Relaxed crystal structures

Ni2Cd3Ge (Fd-3m), relaxed in r2SCAN+rVV10:
{"group": "Fd-3m", "origin": 2, "cell": {"a": 11.404}, "sites": [["Cd", "48f", 0.3131, 0.125, 0.125], ["Ni", "32e", 0.2939, 0.2939, 0.2939], ["Ge", "16d", 0.5, 0.5, 0.5]]}

MgNi8Zn11Ge4 (Imm2), relaxed in r2SCAN+rVV10:
{"group": "Imm2", "cell": {"a": 7.681, "b": 7.572, "c": 10.698}, "sites": [["Mg", "2a", 0, 0, 0.1821], ["Zn", "2a", 0, 0, 0.8219], ["Zn", "8e", 0.1918, 0.1858, 0.998], ["Zn", "2b", 0, 0.5, 0.4357], ["Zn", "2b", 0, 0.5, 0.0659], ["Zn", "8e", 0.1858, 0.3188, 0.2514], ["Ni", "4c", 0.3291, 0, 0.1605], ["Ni", "4d", 0, 0.3243, 0.8407], ["Ni", "4c", 0.178, 0, 0.5877], ["Ni", "4d", 0, 0.1767, 0.4117], ["Ge", "4c", 0.2493, 0, 0.3734], ["Ge", "4d", 0, 0.2465, 0.6275]]}

CaNi8Zn11Ge4 (Imm2), relaxed in r2SCAN+rVV10:
{"group": "Imm2", "cell": {"a": 8.078, "b": 7.463, "c": 10.631}, "sites": [["Ca", "2a", 0, 0, 0.1586], ["Zn", "2a", 0, 0, 0.8557], ["Zn", "8e", 0.2231, 0.1902, 0.9926], ["Zn", "2b", 0, 0.5, 0.436], ["Zn", "2b", 0, 0.5, 0.0674], ["Zn", "8e", 0.1908, 0.3214, 0.2529], ["Ni", "4c", 0.343, 0, 0.1616], ["Ni", "4d", 0, 0.3262, 0.8537], ["Ni", "4c", 0.1863, 0, 0.5851], ["Ni", "4d", 0, 0.1727, 0.4106], ["Ge", "4c", 0.2464, 0, 0.3677], ["Ge", "4d", 0, 0.2329, 0.6392]]}

LiNi4Zn4GaGe2 (Imma), relaxed in r2SCAN+rVV10:
{"group": "Imma", "cell": {"a": 7.805, "b": 7.4, "c": 10.739}, "sites": [["Li", "4e", 0, 0.25, 0.0642], ["Ga", "4e", 0, 0.25, 0.6972], ["Zn", "16j", 0.1845, 0.4377, 0.8795], ["Ni", "8i", 0.3259, 0.25, 0.0376], ["Ni", "8h", 0, 0.4293, 0.2855], ["Ge", "4c", 0.25, 0.25, 0.25], ["Ge", "4b", 0, 0, 0.5]]}

MgNi8Zn10Ga2Ge3 (Cm), relaxed in r2SCAN+rVV10:
{"group": "Im", "cell": {"a": 7.574, "b": 7.677, "c": 10.728, "beta": 89.85}, "sites": [["Mg", "2a", 0.0014, 0, 0.1789], ["Zn", "2a", -0.0016, 0, 0.8203], ["Zn", "4b", 0.1848, 0.1973, 0.9973], ["Zn", "4b", 0.8173, 0.1935, 0.9961], ["Zn", "2a", 0.501, 0, 0.4373], ["Ga", "2a", 0.4978, 0, 0.0635], ["Zn", "4b", 0.3158, 0.1916, 0.2525], ["Zn", "4b", 0.6822, 0.1879, 0.2532], ["Ni", "4b", -0.0035, 0.3295, 0.1603], ["Ni", "2a", 0.3246, 0, 0.8417], ["Ni", "2a", 0.6723, 0, 0.8441], ["Ni", "4b", 0.0029, 0.1866, 0.5854], ["Ni", "2a", 0.1772, 0, 0.4122], ["Ni", "2a", 0.8239, 0, 0.4104], ["Ge", "4b", -0.0003, 0.2459, 0.3696], ["Ge", "2a", 0.243, 0, 0.6282], ["Ga", "2a", 0.756, 0, 0.6284]]}

MgNi4Zn5Ge2 (Imma), relaxed in r2SCAN+rVV10:
{"group": "Imma", "cell": {"a": 7.809, "b": 7.544, "c": 10.687}, "sites": [["Mg", "4e", 0, 0.25, 0.0562], ["Zn", "4e", 0, 0.25, 0.6964], ["Zn", "16j", 0.195, 0.4336, 0.8717], ["Ni", "8i", 0.3287, 0.25, 0.0365], ["Ni", "8h", 0, 0.4254, 0.2847], ["Ge", "4c", 0.25, 0.25, 0.25], ["Ge", "4b", 0, 0, 0.5]]}

MgNi8Zn11Ge4 (Cm), relaxed in r2SCAN+rVV10:
{"group": "Im", "cell": {"a": 7.469, "b": 7.719, "c": 10.839, "beta": 89.33}, "sites": [["Zn", "2a", 0, 0, 0.184], ["Ge", "2a", -0.0081, 0, 0.7991], ["Zn", "4b", 0.1831, 0.1906, 0.0044], ["Zn", "4b", 0.8139, 0.1857, 0.0024], ["Zn", "2a", 0.4992, 0, 0.4239], ["Zn", "2a", 0.494, 0, 0.0665], ["Zn", "4b", 0.3061, 0.1847, 0.2454], ["Zn", "4b", 0.6811, 0.1813, 0.2502], ["Ni", "4b", 0.9853, 0.3094, 0.1705], ["Ni", "2a", 0.3062, 0, 0.8373], ["Ni", "2a", 0.6771, 0, 0.8474], ["Ni", "4b", 0.0103, 0.1788, 0.5901], ["Ni", "2a", 0.1711, 0, 0.4087], ["Ni", "2a", 0.8272, 0, 0.4012], ["Ge", "4b", -0.0047, 0.2548, 0.3809], ["Ge", "2a", 0.2639, 0, 0.6141], ["Mg", "2a", 0.7363, 0, 0.6191]]}

MgNi8Zn11Ge4 (P1), relaxed in r2SCAN+rVV10:
{"group": "P1", "cell": {"a": 7.737, "b": 7.567, "c": 7.641, "alpha": 59.1, "beta": 59.77, "gamma": 89.59}, "sites": [["Mg", "1a", 0.819, 0.8277, 0.3575], ["Zn", "1a", 0.1801, 0.178, 0.63], ["Ge", "1a", 0.2077, 0.199, 1.0026], ["Zn", "1a", 0.7927, 0.1895, 0.997], ["Zn", "1a", 0.1915, 0.8107, 0.996], ["Zn", "1a", 0.81, 0.8183, 0.9948], ["Zn", "1a", 0.5655, 0.0619, 0.8763], ["Zn", "1a", 0.9292, 0.4335, 0.1361], ["Zn", "1a", 0.938, 0.0645, 0.5097], ["Zn", "1a", 0.5631, 0.0744, 0.501], ["Zn", "1a", 0.933, 0.4305, 0.5022], ["Zn", "1a", 0.5682, 0.437, 0.495], ["Ni", "1a", 0.1671, 0.8421, 0.3133], ["Ni", "1a", 0.5102, 0.8276, 0.3191], ["Ni", "1a", 0.1588, 0.4703, 0.6955], ["Ni", "1a", 0.1454, 0.8219, 0.6959], ["Ni", "1a", 0.5971, 0.4243, 0.1696], ["Ni", "1a", 0.2308, 0.4166, 0.1681], ["Ni", "1a", 0.5897, 0.7645, 0.8242], ["Ni", "1a", 0.5842, 0.4154, 0.8177], ["Ge", "1a", 0.8762, 0.6226, 0.7419], ["Ge", "1a", 0.3859, 0.6475, 0.7332], ["Ge", "1a", 0.3633, 0.6123, 0.2604], ["Zn", "1a", 0.3777, 0.1237, 0.2652]]}
